Relaxed structures: amorphous Ge10Se50S40

A learned potential made each cell by melting and quenching, and DFT then relaxed it at 0 K.

A cell of the glass, with its volume free (10 Ge, 40 S and 50 Se atoms), relaxed in r2SCAN+rVV10:
100
Lattice="14.3094 0 0 0 14.3094 0 0 0 14.3094" pbc="T T T"
Se 11.983 9.557 0.217
Ge 7.042 1.199 0.322
Se 7.25 4.64 0.27
Se 13.522 7.661 0.292
Se 3.938 13.944 0.292
Se 2.572 6.496 0.463
Se 9.572 4.932 0.566
S 3.531 4.589 0.808
Se 1.992 2.962 0.913
Se 9.251 0.69 0.952
Se 12.991 13.391 1.248
Se 12.638 5.868 1.383
Se 12.84 1.416 1.478
S 6.229 10.455 1.77
Se 5.586 2.053 2.049
S 1.408 9.298 2.046
Se 8.587 12.947 2.023
S 4.406 0.194 2.352
Se 7.983 7.486 2.486
Se 2.007 7.328 2.706
Se 9.663 9.086 2.74
Se 2.919 10.873 2.727
Se 5.954 8.611 2.989
S 10.452 12.65 3.078
Se 1.948 2.408 3.185
Se 11.013 3.325 3.616
S 12.679 6.32 3.623
Se 1.361 12.34 3.59
S 0.57 3.927 4.009
S 10.94 5.489 4.24
Se 5.193 5.586 4.229
Ge 13.065 2.777 4.71
Se 10.737 8.764 4.806
S 13.418 0.572 4.881
S 10.102 13.438 5
Se 7.105 4.553 5.098
Se 6.513 2.27 5.344
S 13.874 9.892 5.488
S 5.829 10.944 5.524
Se 0.692 11.719 5.814
S 3.875 6.263 5.87
Se 1.018 0.753 6.004
Se 1.022 8.244 5.975
Se 3.944 9.894 6.048
S 11.087 12.093 6.121
Se 9.772 10.282 6.316
Se 5.762 12.887 6.594
S 12.757 3.419 6.855
Se 13.868 6.842 7.143
Se 4.755 7.897 7.063
Ge 0.32 2.468 7.531
S 2.201 3.693 7.537
Se 6.568 1.734 7.608
Se 9.972 6.625 7.551
S 8.686 0.878 7.78
Se 8.007 7.817 8.015
S 3.223 1.971 8.051
Se 5.152 5.005 8.63
S 9.973 4.761 8.742
S 8.721 11.634 8.806
Ge 6.582 12.26 8.767
S 12.968 11.603 8.902
Se 2.076 12.462 8.859
S 13.237 7.946 8.972
Se 5.303 10.348 9.443
S 9.38 1.558 9.508
Se 2.764 7.884 9.605
Ge 8.498 9.539 9.621
S 0.068 1.802 9.666
S 0.502 11.149 9.692
Se 11.915 4.601 9.793
S 6.814 4.403 9.992
Ge 2.252 1.566 10.066
S 11.744 12.581 10.218
Se 6.388 14.098 10.347
Ge 3.801 5.887 10.409
S 14 7.022 10.616
S 10.438 8.97 10.553
Se 2.98 13.69 10.662
S 6.739 9.715 11.01
Se 8.554 0.081 11.077
S 6.992 6.102 11.075
S 2.105 4.677 11.303
S 1.305 8.107 11.276
Ge 11.035 10.873 11.557
S 3.011 2.887 11.733
Ge 11.45 4.201 12.09
S 5.233 6.12 12.146
Se 14.038 0.118 12.392
S 10.764 2.114 12.546
S 12.912 10.462 12.739
Se 7.059 2.91 13.001
S 13.49 3.997 13.034
S 10.198 5.84 12.962
Se 9.434 11.647 13.143
Ge 12.823 1.89 13.447
Se 8.623 9.51 13.903
Se 6.156 13.4 13.976
S 6.446 9.824 14.157
Se 0.65 13.403 14.303

A cell of the glass, with its volume free (10 Ge, 40 S and 50 Se atoms), relaxed in r2SCAN+rVV10:
100
Lattice="14.2303 0 0 0 14.2303 0 0 0 14.2303" pbc="T T T"
S 8.157 8.316 0.024
Se 0.339 10.532 0.193
S 1.541 2.602 0.404
S 10.44 5.031 0.523
Se 10.493 11.279 0.568
S 11.745 13.071 0.579
S 6.121 0.562 1.062
Se 13.013 7.527 1.128
S 3.143 5.482 1.188
S 4.285 10.072 1.363
Se 10.581 0.544 1.508
S 4.876 2.14 1.458
Se 8.714 5.119 1.89
S 11.011 8.169 1.866
Se 2.347 13.443 1.982
Se 2.522 11.097 2.333
Se 5.92 12.935 2.287
Se 8.378 2.856 2.532
S 11.099 10.088 2.459
Se 5.377 8.777 2.754
Se 7.645 9.576 2.864
S 14.051 6.933 2.962
Se 14.056 4.719 3.15
Se 2.96 6.504 3.322
S 12.071 4.203 3.937
S 6.345 5.897 3.933
S 12.396 13.374 3.987
Se 2.176 0.232 4.079
S 4.403 5.115 4.12
S 6.915 13.465 4.16
Se 10.469 12.615 4.47
S 4.115 1.143 4.588
S 9.207 2.762 4.573
Se 8.08 9.955 5.147
Se 0.449 10.922 5.18
S 9.653 8.237 5.349
Se 12.778 0.798 5.449
Se 5.242 13.783 5.624
Se 7.489 3.174 5.892
Se 7.248 5.526 5.896
Se 11.887 4.859 6.018
Se 4.38 10.749 5.956
Se 0.732 7.354 6.277
Se 13.546 9.203 6.317
Se 4.4 8.402 6.363
Se 1.927 4.021 6.615
Ge 2.192 11.337 6.785
Se 10.998 11.738 6.911
S 10.258 8.123 7.235
S 12.767 3.202 7.291
Ge 11.626 14.016 7.327
S 8.111 0.233 7.351
Se 2.305 13.612 7.546
S 4.868 2.139 7.719
Ge 2.476 8.174 7.745
Se 7.62 12.335 7.802
Se 3.884 4.111 7.861
S 9.817 0.829 8.249
Se 0.247 4.003 8.34
S 9.329 6.508 8.339
S 1.878 10.118 8.612
Se 12.377 10.908 8.941
Se 11.078 5.465 9.168
S 3.741 13.121 9.152
S 12.887 14.134 9.18
Se 2.973 6.694 9.543
Se 5.367 7.043 9.554
Se 5.147 1.562 9.866
Se 7.992 3.664 9.894
Se 13.836 7.718 9.876
S 11.752 12.647 10.091
Ge 7.426 12.08 10.182
Se 8.688 8.796 10.418
S 5.636 10.726 10.367
S 5.94 3.458 10.678
Se 1.937 1.686 10.889
Se 11.957 6.63 11.014
Ge 2.482 13.594 10.989
S 0.673 12.322 11.118
Se 9.285 10.921 11.168
Se 7.163 14.078 11.437
Se 5.935 6.556 11.77
S 2.571 9.282 11.837
Se 14.052 1.601 11.912
S 10.71 1.742 12.04
Ge 9.138 3.353 11.976
Ge 0.597 8.275 11.971
Ge 7.247 8.513 12.355
S 5.875 10.322 12.354
Ge 1.835 11.231 12.696
Se 9.624 5.55 12.761
S 13.287 9.704 12.772
Se 3.612 12.786 12.939
S 0.944 6.359 13.123
Se 8.313 13.122 13.301
S 7.801 2.508 13.549
Ge 9.412 0.941 13.703
Se 3.633 2.381 13.859
S 2.919 6.672 13.87
S 0.428 1.041 13.982

A cell of the glass, with its volume free (10 Ge, 40 S and 50 Se atoms), relaxed in r2SCAN+rVV10:
100
Lattice="14.4117 0 0 0 14.4117 0 0 0 14.4117" pbc="T T T"
S 9.287 11.032 0.024
Se 6.828 7.197 0.193
Se 13.699 11.601 0.183
Ge 3.831 4.823 0.348
S 0.849 5.956 0.628
Ge 4.672 1.632 0.662
S 2.817 2.894 0.804
Se 2.818 9.45 0.768
Se 6.577 3.022 1.013
Se 10.258 4.528 1.197
Se 12.335 10.1 1.421
Ge 11.502 2.554 1.743
Se 7.322 8.889 1.773
Se 2.913 11.448 1.799
Se 7.702 13.068 2.121
S 4.143 6.124 2.165
S 4.52 0.211 2.41
Se 11.029 13.749 2.424
S 9.948 1.304 2.74
S 9.05 7.949 2.778
Se 12.758 6.488 3.026
S 4.777 11.237 3.091
Se 6.554 0.495 3.176
Se 13.334 2.914 3.202
S 7.63 5.09 3.532
Ge 5.372 5.195 3.778
S 0.354 10.415 3.761
Se 8.43 11.768 3.829
Se 4.492 9.335 4.067
Se 12.064 4.617 4.236
Se 0.259 7.14 4.21
Se 14.165 12.511 4.18
S 10.581 12.67 4.202
S 8.332 6.84 4.335
Se 1.837 13.596 4.476
S 4.846 3.226 4.742
Ge 13.725 9.099 5.228
Se 11.351 9.067 5.263
S 4.904 6.481 5.581
Se 12.538 0.515 5.676
Se 3.272 9.917 6.002
Se 1.399 2.208 6.592
Ge 5.217 4.504 6.578
Se 2.698 13.231 6.563
Se 13.469 2.265 6.935
Se 6.406 11.169 7.054
S 12.758 13.249 7.13
S 7.329 4.621 7.271
S 8.837 1.386 7.364
S 14.06 9.421 7.422
S 4.88 9.683 7.528
S 12.902 5.612 7.574
Ge 11.874 8.899 7.56
Se 1.889 6.367 7.705
Se 9.721 11.841 7.77
S 2.064 0.632 7.89
S 10.369 2.65 7.865
Se 5.145 1.76 8.401
Ge 7.345 2.709 8.424
S 11.498 6.837 8.416
Se 5.755 13.014 8.38
S 11.181 13.377 8.398
Se 3.946 3.82 8.451
S 0.164 5.38 8.736
S 2.497 8.079 8.931
Se 10.42 10.019 9.059
Se 7.234 8.249 9.573
Se 13.346 0.868 9.844
Se 5.688 6.517 9.914
Se 10.459 2.34 10.063
Se 8.302 3.324 10.541
S 6.367 12.617 10.462
Se 3.644 7.356 10.672
Se 13.989 8.256 10.827
Se 8.085 13.962 10.86
Se 13.775 2.855 10.976
S 2.749 13.17 10.952
S 13.719 10.363 11.341
S 9.821 12.671 11.291
Se 1.64 2.353 11.407
Se 12.123 7.004 11.583
S 13.531 13.932 11.644
Se 7.701 9.23 11.651
Ge 1.254 0.062 12.02
Ge 3.746 13.306 12.946
Se 5.276 0.694 12.981
Se 8.481 7.448 12.966
S 0.434 10.52 13.088
S 4.034 9.882 13.194
Se 10.145 1.827 13.304
Se 10.313 4.167 13.269
Se 10.183 12.814 13.449
Se 5.818 4.315 13.556
S 5.03 11.552 13.591
S 2.411 6.201 13.672
S 12.439 6.769 13.744
S 13.691 5.145 14.036
S 1.913 13.938 14.113
S 12.117 1.478 14.276
S 10.734 9.585 14.402

A cell of the glass, with its volume free (10 Ge, 40 S and 50 Se atoms), relaxed in r2SCAN+rVV10:
100
Lattice="14.4833 0 0 0 14.4833 0 0 0 14.4833" pbc="T T T"
S 13.915 0.126 0.122
S 2.441 2.513 0.287
Se 5.367 14.356 0.264
Se 4.014 4.062 0.432
Se 12.556 4.487 0.709
Ge 12.046 1.118 0.917
S 5.236 12.422 1.302
S 10.408 14.111 1.282
Ge 1.757 11.593 1.535
S 1.774 9.322 1.577
S 11.262 10.86 1.634
Se 2.887 0.858 1.674
Se 3.283 5.787 1.822
S 12.9 8.08 1.914
S 11.015 8.882 2.126
Se 7.077 9.201 2.11
Se 10.926 5.173 2.266
S 4.918 9.123 2.253
Se 7.765 6.95 2.352
Se 8.597 1.953 2.669
S 14.454 12.3 2.772
Se 3.608 12.415 2.83
S 12.389 1.747 3.043
Se 0.92 1.09 3.151
Ge 10.606 3.047 3.308
S 7.401 3.673 3.406
S 8.208 12.826 3.38
S 3.998 5.148 3.827
S 9.923 12.247 4.272
S 2.712 3.666 4.375
Se 8.945 7.003 4.382
S 6.696 11.906 4.431
Se 13.817 4.988 4.469
Se 4.876 8.756 4.519
S 0.909 12.255 4.536
Se 5.363 0.957 4.615
S 2.843 8.067 4.959
Se 1.415 0.075 5.092
S 13.283 6.917 5.256
Ge 8.147 3.948 5.505
S 12.499 10.538 5.537
Se 10.439 3.368 5.653
Se 1.214 4.33 5.839
Ge 5.956 13.505 5.817
S 12.497 14.101 5.781
S 7.656 6.095 5.938
Se 10.312 13.838 5.851
Se 1.869 9.639 6.223
S 10.8 9.664 6.26
Se 5.19 2.438 6.436
Se 11.598 6.445 6.735
S 4.187 12.491 6.726
Ge 12.854 12.244 7.013
S 7.264 2.658 7.131
Se 7.452 13.981 7.612
S 11.513 8.396 7.72
S 5.32 8.936 7.714
Se 0.541 12.22 8.015
Ge 5.303 11.15 8.121
S 1.711 8.621 8.172
Se 7.601 11.689 8.156
Se 1.914 2.034 8.343
Se 12.609 2.657 8.512
S 11.31 11.901 8.647
Se 0.602 5.696 8.925
Ge 3.665 8.977 9.23
S 12.773 0.607 9.379
Ge 0.221 3.394 9.368
Se 14.366 10.785 9.765
Se 9.849 5.268 9.967
S 4.03 11.061 9.968
Se 8.162 8.432 10.055
Se 2.846 1.216 10.338
Se 9.979 2.984 10.464
Se 12.544 12.076 10.477
Se 6.376 2.002 10.722
S 12.71 7.453 10.761
S 0.051 6.568 10.897
Se 3.615 7.291 10.908
S 1.458 14.102 10.93
Se 6.37 14.163 11.146
Ge 14.037 0.802 11.256
Se 9.757 9.566 11.34
Se 7.079 6.917 11.49
Se 8.775 11.691 11.517
Se 0.042 3.055 11.713
Se 11.102 6.265 11.714
Se 8.152 2.814 11.991
S 5.267 7.921 12.233
Se 4.534 13.914 12.567
S 12.947 14.104 12.848
Se 3.322 10.669 13.302
S 13.359 10.096 13.742
Se 8.222 12.055 13.801
Se 11.419 2.88 13.926
Se 1.983 8.843 13.899
S 1.853 12.238 13.875
S 11.471 10.847 14.06
Se 8.957 14.237 14.059
Se 13.091 7.917 14.202

A cell of the glass, with its volume free (10 Ge, 40 S and 50 Se atoms), relaxed in r2SCAN+rVV10:
100
Lattice="14.3046 0 0 0 14.3046 0 0 0 14.3046" pbc="T T T"
Se 12.823 12.16 0.013
Se 13.04 8.476 0.064
Se 1.989 8.841 0.081
S 1.754 3.539 0.356
Se 4.78 11.057 0.429
S 10.004 6.545 0.784
S 2.958 0.466 0.958
S 10.514 4.694 1.384
S 11.506 1.084 1.544
Se 12.747 4.688 1.595
Se 1.372 11.812 1.883
Ge 11.749 13.177 1.857
Se 4.623 6.032 1.962
S 9.804 12.058 2.065
Se 1.146 14.184 2.12
S 5.804 1.497 2.315
Se 10.121 8.117 2.339
Se 12.486 8.599 2.302
S 6.643 6.73 2.626
Se 7.13 3.187 3.027
S 1.185 8.07 3.404
Ge 5 4.189 3.488
Ge 12.372 1.261 3.613
Se 4.033 1.988 3.592
Se 0.066 2.586 3.767
S 1.094 6.066 3.857
Se 3.245 8.7 3.858
Se 12.884 13.23 3.944
Se 4.116 12.726 4.158
S 6.546 7.913 4.296
Se 9.31 0.269 4.626
Se 11.526 6.225 4.668
Se 10.757 2.032 5.174
Se 0.993 1.267 5.489
S 4.654 5.031 5.537
Se 2.362 11.89 5.475
S 5.74 12.866 5.644
S 8.281 4.928 5.763
Ge 6.489 6.245 5.817
Se 10.257 7.977 5.883
Se 1.45 5.775 5.995
Se 3.088 9.703 5.955
Se 10.15 12.871 6.042
S 6.285 1.747 6.311
S 12.376 5.091 6.293
S 5.224 0.09 6.904
S 13.857 6.287 7.05
S 8.017 1.658 7.395
Se 13.828 13.068 7.429
Se 0.49 2.387 7.489
Se 13.787 10.711 7.588
Se 8.431 12.814 7.675
Ge 8.575 5.806 7.809
S 2.453 3.354 7.885
S 6.633 6.96 7.916
S 10.324 7.231 7.906
Se 7.834 10.514 7.884
Se 11.5 10.488 7.98
Se 11.423 1.3 9.139
S 7.46 2.664 9.118
Se 2.533 13.758 9.094
Se 9.039 4.147 9.445
Se 3.438 10.342 9.393
Ge 12.63 13.543 9.446
S 3.95 8.201 9.68
S 1.096 6.743 9.903
Ge 3.021 2.7 9.966
Se 11.427 11.581 10.084
Se 7.75 10.648 10.219
S 3.958 0.689 10.257
S 4.595 4.226 10.372
S 6.139 12.176 10.5
S 1.277 12.75 10.617
Se 13.556 7.452 10.852
Se 1.018 3.404 11.095
S 2.727 7.36 11.053
S 9.369 6.752 11.224
S 4.472 11.236 11.155
S 14.062 13.996 11.156
S 11.512 1.729 11.351
S 7.345 7.04 11.359
Se 10.308 8.78 11.372
Se 8.153 0.61 11.941
S 9.675 2.25 12.007
Se 12.654 5.557 11.978
Se 4.456 3.905 12.598
S 1.631 10.338 12.779
Se 11.055 13.054 13.004
Se 0.623 2.382 13.136
S 6.556 4.131 13.136
Se 6.795 6.321 13.367
S 2.598 13.977 13.405
S 9.932 9.299 13.462
Se 7.993 10.418 13.56
Ge 13.518 6.093 14.133
Ge 2.581 11.857 14.124
Se 1.593 5.724 14.188
Se 4.352 8.8 14.174
Se 7.673 14.271 14.152
Ge 9.133 12.401 14.273

A cell of the glass, with its volume free (10 Ge, 40 S and 50 Se atoms), relaxed in r2SCAN+rVV10:
100
Lattice="14.3573 0 0 0 14.3573 0 0 0 14.3573" pbc="T T T"
Se 7.517 10.735 0.533
Se 2.55 5.79 0.824
Se 3.754 9.406 0.754
Se 10.624 6.946 1.085
Ge 5.259 11.254 1.096
Se 11.814 11.609 1.125
Se 5.56 1.409 1.362
Se 1.57 12.004 1.426
Se 8.372 6.789 1.56
S 3.471 2.092 1.65
S 13.531 3.794 1.902
S 11.362 1.13 2.213
S 0.942 13.983 2.206
Se 6.802 3.14 2.395
S 13.927 5.595 2.799
Se 2.594 0.728 3.158
Se 5.142 6.435 3.333
S 4.879 11.676 3.274
Ge 12.057 2.905 3.373
Se 9.922 0.089 3.548
Se 9.213 10.964 3.553
Se 6.362 13.242 3.743
S 10.549 4.488 3.832
S 8.748 8.836 3.794
Se 2.343 9.025 3.8
Se 12.16 8.748 3.968
Se 0.945 5.237 4.485
Se 12.843 12.534 4.476
Se 6.994 2.596 4.677
S 10.318 7.992 4.847
Ge 4.192 8.005 4.861
Se 2.116 11.022 5.031
Se 7.96 12.186 5.124
S 13.212 2.252 5.171
S 11.215 13.818 5.213
S 5.044 3.227 5.531
Ge 5.363 5.419 5.486
Se 12.648 10.457 5.546
S 5.66 9.462 5.699
Se 10.281 4.238 6.01
Se 1.053 14.006 6.199
Se 14.04 5.696 6.415
Se 7.447 6.056 6.444
S 3.69 6.521 6.504
Ge 12.542 3.833 6.576
Se 4.689 12.885 6.671
S 1.226 10.332 6.941
S 2.459 1.127 7.059
Ge 6.714 8.194 7.225
Se 7.954 0.427 7.488
S 8.698 9.203 7.561
Se 5.593 0.399 7.705
S 0.976 2.131 8.1
Se 12.742 8.219 8.056
S 10.453 12.324 8.071
S 2.884 10.119 8.153
Se 0.103 13.2 8.217
Se 11.493 1.089 8.293
S 12.25 3.169 8.706
Se 3.574 12.107 8.696
Se 11.041 6.959 8.965
Ge 8.626 13.203 9.106
S 8.828 3.847 9.291
Se 5.432 8.204 9.251
Se 6.595 4.44 9.402
S 0.544 0.705 9.467
Se 13.404 9.973 9.499
S 6.998 11.727 9.473
Ge 8.313 9.914 9.66
Ge 11.533 11.378 9.784
Ge 11.425 0.367 10.591
Se 3.61 1.13 10.746
S 12.093 5.931 10.685
Se 7.249 8.104 10.727
S 10.075 10.207 10.988
S 12.671 12.882 10.974
S 9.517 3.636 11.139
Se 9.178 14.223 11.157
S 5.71 1.621 11.348
S 6.002 3.638 11.332
Se 1.171 3.776 11.315
Se 10.356 5.608 11.943
S 3.111 10.461 11.879
Se 11.975 1.794 12.461
Se 2.247 1.915 12.457
S 1.164 10.636 12.572
S 7.124 11.258 12.767
S 0.121 4.704 12.987
S 3.998 8.962 12.957
Se 6.634 13.368 12.98
S 5.861 6.31 13.421
S 1.116 6.388 13.599
S 1.031 12.376 13.555
S 12.83 0.247 13.714
Se 4.233 4.846 13.844
S 10.679 8.491 13.786
Se 7.659 5.299 14.15
Se 12.422 9.752 14.084
Se 4.525 13.068 14.059
Se 10.977 13.3 14.175
